Relaxed structures: Pnma Ba3GeO(010) on P41212 TeO2(100)

2 cells of Ba3GeO(010) on 3 of TeO2(100), with [100] along [001]; the film is strained by +0.2% and −4.6% in the plane and +1.9% along its normal. The learned potential PET-MAD placed the film on the substrate, for up to three pairs of terminations. DFT then relaxed up to 6 Å on each side of the interface, with the rest of the substrate held and the rest of the film rigid, and the same atoms of each slab alone.

The interface (60 Ba, 20 Ge, 116 O and 48 Te atoms), relaxed in r2SCAN+rVV10:
244
Lattice="0 7.6001 0 -14.3277 0 0 0 0 60.48" pbc="T T F"
Te -9.652 7.51 6.765
Te -4.876 7.51 6.765
Te -0.1 7.51 6.765
O -11.146 6.397 6.94
O -6.37 6.397 6.94
O -1.594 6.397 6.94
O -10.268 1.507 7.502
O -5.492 1.507 7.502
O -0.716 1.507 7.502
O -12.676 4.142 7.736
O -7.9 4.142 7.736
O -3.124 4.142 7.736
O -13.444 6.99 8.324
O -8.668 6.99 8.324
O -3.892 6.99 8.324
Te -12.086 5.553 8.721
Te -7.31 5.553 8.721
Te -2.534 5.553 8.721
Te -11.851 2.028 8.974
Te -7.075 2.028 8.974
Te -2.299 2.028 8.974
O -10.704 3.411 9.558
O -5.928 3.411 9.558
O -1.153 3.411 9.558
O -11.209 0.584 10.063
O -6.433 0.584 10.063
O -1.657 0.584 10.063
O -13.604 5.252 10.156
O -8.828 5.252 10.156
O -4.053 5.252 10.156
O -13.086 2.409 10.619
O -8.31 2.409 10.619
O -3.534 2.409 10.619
Te -14.211 3.823 11.224
Te -9.435 3.823 11.224
Te -4.66 3.823 11.224
Te -9.685 0.014 11.385
Te -4.909 0.014 11.385
Te -0.133 0.014 11.385
O -10.81 6.19 11.934
O -6.035 6.19 11.934
O -1.259 6.19 11.934
O -12.596 4.289 12.484
O -7.82 4.289 12.484
O -3.044 4.289 12.484
O -10.208 1.411 12.562
O -5.432 1.411 12.562
O -0.656 1.411 12.562
O -13.172 7.111 13.06
O -8.396 7.111 13.06
O -3.62 7.111 13.06
Te -12.049 5.7 13.608
Te -7.273 5.7 13.608
Te -2.497 5.7 13.608
Te -11.831 1.9 13.826
Te -7.055 1.9 13.826
Te -2.279 1.9 13.826
O -10.707 3.311 14.373
O -5.931 3.311 14.373
O -1.155 3.311 14.373
O -11.283 0.489 14.95
O -6.507 0.489 14.95
O -1.731 0.489 14.95
O -13.671 5.211 14.872
O -8.895 5.211 14.872
O -4.119 5.211 14.872
O -13.095 2.389 15.448
O -8.319 2.389 15.448
O -3.543 2.389 15.448
Te -14.218 3.8 15.996
Te -9.443 3.8 15.996
Te -4.667 3.8 15.996
Te -9.661 0 16.214
Te -4.885 0 16.214
Te -0.109 0 16.214
O -10.784 6.189 16.761
O -6.008 6.189 16.761
O -1.233 6.189 16.761
O -10.208 1.411 17.337
O -5.432 1.411 17.337
O -0.656 1.411 17.337
O -12.596 4.289 17.26
O -7.82 4.289 17.26
O -3.044 4.289 17.26
O -13.172 7.111 17.836
O -8.396 7.111 17.836
O -3.62 7.111 17.836
Te -12.049 5.7 18.384
Te -7.273 5.7 18.384
Te -2.497 5.7 18.384
Te -11.831 1.9 18.602
Te -7.055 1.9 18.602
Te -2.279 1.9 18.602
O -10.707 3.311 19.149
O -5.931 3.311 19.149
O -1.155 3.311 19.149
O -13.671 5.211 19.648
O -8.895 5.211 19.648
O -4.119 5.211 19.648
O -11.283 0.489 19.725
O -6.507 0.489 19.725
O -1.731 0.489 19.725
O -3.577 2.328 20.201
O -8.345 2.365 20.17
O -13.142 2.366 20.296
Te -14.267 3.819 20.749
Te -4.676 3.766 20.715
Te -9.386 3.811 20.819
Te -4.86 0.032 21.054
Te -0.045 0.093 21.051
Te -9.689 7.535 21.14
O -6.027 6.134 21.475
O -1.258 6.244 21.521
O -10.612 6.107 21.796
O -2.879 4.186 21.928
O -12.686 4.482 21.926
O -7.832 4.193 22.014
O -5.437 1.334 22.236
O -0.716 1.473 22.271
O -10.141 1.142 22.546
O -13.14 7.266 22.517
O -3.658 6.911 22.634
O -8.201 6.892 22.916
Te -6.949 5.511 23.098
Te -2.281 5.573 23.061
Te -2.396 1.797 23.319
Te -11.887 2.283 23.297
Te -12.86 5.54 23.487
O -10.439 3.573 23.697
O -0.352 5.559 23.924
O -1.935 3.278 24.333
O -13.03 3.58 24.268
Te -6.609 1.252 24.381
O -6.039 7.043 24.394
O -2.054 0.68 24.773
Ba -9.959 7.059 24.813
O -11.681 1.431 24.96
O -8.423 4.856 25.085
O -5.173 1.698 25.533
Te -9.603 3.477 25.465
O -7.907 0.885 25.745
Ba -3.898 6.874 25.749
O -10.867 4.557 26.355
Ba -13.304 2.998 26.561
Ba -3.139 2.856 26.703
O -1.345 4.722 27.177
O -4.47 4.995 27.417
Te -14.203 6.084 27.465
Te -6.297 4.455 27.952
Ba -7.438 1.133 28.215
O -5.559 2.83 28.784
Ba -10.381 5.158 28.856
Ge -10.634 1.713 29.428
Ba -2.685 5.388 29.381
Ba -14.04 1.306 29.667
Ge -2.776 1.313 29.825
Ge -13.639 5.374 29.918
Ge -7.064 5.81 29.888
Ba -5.211 3.343 31.344
Ba -4.74 7.321 31.906
Ba -11.702 7.381 31.865
Ba -12.221 3.562 31.96
O -3.164 5.199 32.152
O -13.807 1.419 32.261
O -6.675 1.491 32.409
O -10.302 5.266 32.383
Ba -8.788 3.095 32.613
Ba -1.624 3.095 32.613
Ba -8.218 6.897 32.615
Ba -1.054 6.897 32.615
Ge -10.209 1.228 34.929
Ge -3.045 1.228 34.929
Ba -13.41 1.615 34.928
Ba -6.246 1.615 34.928
Ge -13.962 5.025 34.927
Ge -6.798 5.025 34.927
Ba -10.762 5.412 34.924
Ba -3.598 5.412 34.924
Ba -8.787 3.1 37.239
Ba -1.623 3.1 37.239
Ba -8.219 6.896 37.243
Ba -1.055 6.896 37.243
O -10.294 5.292 37.65
O -3.131 5.292 37.65
O -13.875 1.494 37.656
O -6.712 1.494 37.656
Ba -12.377 3.693 38.064
Ba -5.214 3.693 38.064
Ba -11.792 7.493 38.063
Ba -4.628 7.493 38.063
Ba -7.178 1.369 40.376
Ba -0.014 1.369 40.376
Ge -10.376 1.76 40.378
Ge -3.212 1.76 40.378
Ba -9.83 5.168 40.38
Ba -2.666 5.168 40.38
Ge -13.795 5.559 40.38
Ge -6.631 5.559 40.38
Ba -12.373 3.687 42.693
Ba -5.209 3.687 42.693
Ba -11.798 7.493 42.693
Ba -4.634 7.493 42.693
O -13.875 1.494 43.101
O -6.711 1.494 43.101
O -10.294 5.29 43.108
O -3.131 5.29 43.108
Ba -8.788 3.095 43.516
Ba -1.624 3.095 43.516
Ba -8.218 6.897 43.517
Ba -1.054 6.897 43.517
Ge -10.209 1.228 45.832
Ge -3.045 1.228 45.832
Ba -13.41 1.615 45.831
Ba -6.246 1.615 45.831
Ge -13.962 5.025 45.83
Ge -6.798 5.025 45.83
Ba -10.762 5.412 45.827
Ba -3.598 5.412 45.827
Ba -8.787 3.1 48.141
Ba -1.623 3.1 48.141
Ba -8.219 6.896 48.146
Ba -1.055 6.896 48.146
O -10.238 5.306 48.539
O -3.074 5.306 48.539
O -13.93 1.509 48.644
O -6.766 1.509 48.644
Ba -12.315 3.731 49.014
Ba -5.151 3.731 49.014
Ba -11.779 7.498 48.981
Ba -4.615 7.498 48.981
Ba -7.308 1.368 51.231
Ba -0.144 1.368 51.231
Ge -10.481 1.827 51.228
Ge -3.317 1.827 51.228
Ge -13.562 5.71 51.268
Ge -6.398 5.71 51.268
Ba -9.563 5.183 51.442
Ba -2.4 5.183 51.442
Ba -12.234 3.758 53.505
Ba -5.07 3.758 53.505
Ba -11.673 7.47 53.612
Ba -4.509 7.47 53.612
O -10.663 5.434 53.675
O -3.5 5.434 53.675

The strained slab of Pnma Ba3GeO(010) alone (60 Ba, 20 Ge and 20 O atoms), relaxed in r2SCAN+rVV10:
100
Lattice="0 7.6001 0 -14.3277 0 0 0 0 40.32" pbc="T T F"
O -9.238 5.354 6.832
O -2.073 5.355 6.833
Ba -10.163 7.432 6.909
Ba -2.995 7.434 6.908
Ba -10.819 3.698 7.031
Ba -3.657 3.7 7.032
Ba -8.114 5.114 9.09
Ba -0.949 5.113 9.089
Ba -12.971 1.302 9.338
Ba -5.809 1.302 9.338
Ge -9.03 1.778 9.29
Ge -1.864 1.779 9.291
Ge -12.075 5.662 9.274
Ge -4.912 5.663 9.274
Ba -10.832 3.674 11.538
Ba -3.668 3.674 11.537
Ba -10.292 7.436 11.568
Ba -3.128 7.436 11.567
O -12.451 1.457 11.899
O -5.287 1.457 11.898
O -8.763 5.26 12
O -1.599 5.26 12
Ba -7.309 3.053 12.404
Ba -0.145 3.053 12.404
Ba -13.903 6.855 12.405
Ba -6.739 6.855 12.405
Ge -8.73 1.187 14.72
Ge -1.566 1.187 14.72
Ba -11.931 1.574 14.719
Ba -4.767 1.574 14.719
Ge -12.483 4.984 14.718
Ge -5.319 4.984 14.718
Ba -9.283 5.371 14.715
Ba -2.119 5.371 14.715
Ba -7.308 3.058 17.029
Ba -0.144 3.058 17.029
Ba -13.904 6.854 17.033
Ba -6.74 6.854 17.033
O -12.397 1.453 17.447
O -5.233 1.453 17.447
O -8.816 5.25 17.44
O -1.652 5.25 17.44
Ba -10.899 3.651 17.855
Ba -3.735 3.651 17.855
Ba -10.313 7.452 17.853
Ba -3.149 7.452 17.853
Ba -12.863 1.327 20.166
Ba -5.699 1.327 20.166
Ge -8.897 1.719 20.169
Ge -1.733 1.719 20.169
Ba -8.351 5.127 20.171
Ba -1.187 5.127 20.171
Ge -12.316 5.518 20.171
Ge -5.152 5.518 20.171
Ba -10.894 3.646 22.483
Ba -3.731 3.646 22.483
Ba -10.319 7.452 22.483
Ba -3.155 7.452 22.483
O -12.396 1.453 22.892
O -5.233 1.453 22.892
O -8.816 5.249 22.898
O -1.652 5.249 22.898
Ba -7.309 3.053 23.307
Ba -0.145 3.053 23.307
Ba -13.903 6.855 23.308
Ba -6.739 6.855 23.308
Ge -8.73 1.187 25.623
Ge -1.566 1.187 25.623
Ba -11.931 1.574 25.622
Ba -4.767 1.574 25.622
Ge -12.483 4.984 25.62
Ge -5.319 4.984 25.62
Ba -9.283 5.371 25.617
Ba -2.119 5.371 25.617
Ba -7.308 3.058 27.932
Ba -0.144 3.058 27.932
Ba -13.904 6.854 27.936
Ba -6.74 6.854 27.936
O -8.759 5.264 28.33
O -1.595 5.264 28.33
O -12.451 1.468 28.435
O -5.288 1.468 28.435
Ba -10.836 3.689 28.804
Ba -3.672 3.689 28.804
Ba -10.3 7.457 28.771
Ba -3.136 7.457 28.771
Ba -12.993 1.327 31.021
Ba -5.829 1.327 31.021
Ge -9.002 1.786 31.018
Ge -1.839 1.786 31.018
Ge -12.083 5.668 31.058
Ge -4.919 5.668 31.058
Ba -8.085 5.141 31.232
Ba -0.921 5.141 31.232
Ba -10.755 3.716 33.295
Ba -3.591 3.716 33.295
Ba -10.195 7.429 33.403
Ba -3.031 7.429 33.403
O -9.185 5.392 33.465
O -2.021 5.392 33.465
